Relaxed surfaces of BFe2Au3 (P21/m)

Miller indices refer to the conventional cell with roughly a = 4.5 Å, b = 2.9 Å, c = 13.1 Å, beta = 105.0°. A slab's termination, or an adsorbate's site, needn't be the most stable one. Unless it was free, the lattice is the bulk crystal's, which may come from another functional.

A (001) slab (6 Au, 2 B and 4 Fe atoms, net moment 10.4 μB), relaxed in r2SCAN with the first 5 atoms held:
12
Lattice="2.9147 0 0 0 4.4712 0 0 0 25.0206" pbc="T T F"
Au 2.186 2.852 10.702
Fe 2.186 0.63 12.159
Fe 0.729 2.763 12.995
B 0.729 0.491 13.667
B 2.186 3.981 14.03
Au 2.186 0.644 7.315
Au 0.729 2.879 7.76
Au 0.729 0.614 9.828
Fe 2.186 1.708 14.702
Fe 0.729 3.837 15.521
Au 0.729 1.623 17.049
Au 2.186 3.864 17.813
